Relaxed structures: AgNbO3/NaNbO3 on CaHfO3(001)

Each layer is strained to the substrate's lattice, and an alloy is one ordered cell. In a superlattice, the layers' middles were held while the interfaces relaxed.

Bulk NaNbO3, strained in its (001) plane, started from a⁻a⁻c⁻ tilts (NaNbO3), relaxed in r2SCAN:
{"group": "C2/c", "cell": {"a": 9.561, "b": 5.641, "c": 5.641, "beta": 126.15}, "sites": [["Na", "4e", 0, 0.258, 0.25], ["Nb", "4c", 0.25, 0.25, 0], ["O", "4e", 0, 0.1794, 0.75], ["O", "8f", 0.2144, 0.4999, 0.2144]]}

A superlattice of the two layers (11 Ag, 13 Na, 24 Nb and 72 O atoms), relaxed in r2SCAN:
120
Lattice="5.641 0 0 0 5.641 0 0 0 46.477" pbc="T T T"
Nb 2.806 2.819 -0.001
Nb 0.015 5.64 -0.001
O 4.232 1.409 0.239
O 4.23 4.229 0.239
O 2.419 2.818 1.945
Ag 5.607 2.818 1.93
O 0.401 5.638 1.945
Ag 2.855 5.639 1.93
O 4.23 1.408 3.615
O 4.232 4.229 3.615
Nb 2.819 2.82 3.889
Nb 0.001 5.64 3.889
O 1.409 1.411 4.16
O 1.411 4.231 4.16
Ag 2.8 0.001 5.831
O 5.249 0.001 5.832
Ag 0.02 2.821 5.831
O 3.213 2.822 5.832
O 1.412 1.409 7.508
O 1.409 4.229 7.508
Nb 0 0 7.776
Nb 2.821 2.821 7.776
O 4.232 1.412 8.045
O 4.229 4.232 8.045
O 0.391 0 9.721
Ag 2.841 0.001 9.721
O 2.43 2.82 9.721
Ag 5.621 2.822 9.721
O 4.232 1.412 11.396
O 4.229 4.232 11.396
Nb 0 0 11.665
Nb 2.821 2.821 11.665
O 1.412 1.409 11.933
O 1.409 4.229 11.933
O 5.25 0 13.609
Ag 0.02 2.819 13.609
O 3.211 2.821 13.609
Ag 2.8 5.64 13.609
O 1.417 1.404 15.283
O 1.404 4.225 15.283
Nb 0.001 0.001 15.553
Nb 2.82 2.821 15.552
O 4.238 1.419 15.824
O 4.224 4.238 15.824
O 0.395 0 17.497
Ag 2.844 0.001 17.498
O 2.422 2.821 17.496
Ag 5.61 2.822 17.511
O 4.215 1.398 19.187
O 4.225 4.235 19.187
Nb 0.007 0.001 19.445
Nb 2.813 2.822 19.438
O 1.414 1.407 19.729
O 1.424 4.247 19.73
Na 2.78 0.002 21.373
O 5.25 0.002 21.377
Ag 0.025 2.823 21.392
O 3.216 2.822 21.376
O 1.425 1.398 23.061
O 1.417 4.239 23.061
Nb 5.636 0.001 23.313
Nb 2.828 2.821 23.319
O 4.226 1.408 23.603
O 4.22 4.242 23.603
O 0.392 0.001 25.244
Na 2.857 0.001 25.244
O 2.426 2.821 25.245
Na 5.601 2.822 25.244
O 4.229 1.409 26.902
O 4.233 4.229 26.902
Nb 5.64 0 27.175
Nb 2.821 2.821 27.176
O 1.409 1.412 27.449
O 1.412 4.233 27.449
Na 2.775 0.001 29.105
O 5.244 0 29.106
Na 0.045 2.822 29.104
O 3.218 2.82 29.106
O 1.409 1.411 30.761
O 1.411 4.232 30.761
Nb 0 0 31.036
Nb 2.821 2.821 31.036
O 4.23 1.409 31.311
O 4.232 4.23 31.311
O 0.397 0 32.966
O 2.423 2.821 32.966
Na 5.596 2.82 32.966
Na 2.866 5.64 32.966
O 4.23 1.409 34.621
O 4.232 4.23 34.621
Nb 0 0 34.896
Nb 2.821 2.821 34.896
O 1.409 1.411 35.171
O 1.411 4.232 35.171
Na 2.775 0.001 36.826
O 5.244 0 36.826
Na 0.045 2.821 36.826
O 3.218 2.82 36.826
O 1.41 1.41 38.482
O 1.41 4.23 38.482
Nb 0 0 38.757
Nb 2.821 2.82 38.757
O 4.231 1.41 39.031
O 4.231 4.231 39.031
O 0.396 0 40.687
O 2.424 2.82 40.687
Na 5.596 2.819 40.688
Na 2.866 5.639 40.688
O 4.229 1.407 42.346
O 4.233 4.227 42.346
Nb 2.819 2.819 42.618
Nb 0.002 5.64 42.618
O 1.408 1.411 42.889
O 1.413 4.232 42.889
Na 0.031 2.819 44.547
O 3.21 2.819 44.549
Na 2.79 5.639 44.547
O 5.251 5.639 44.549
O 1.411 1.407 46.172
O 1.409 4.227 46.172
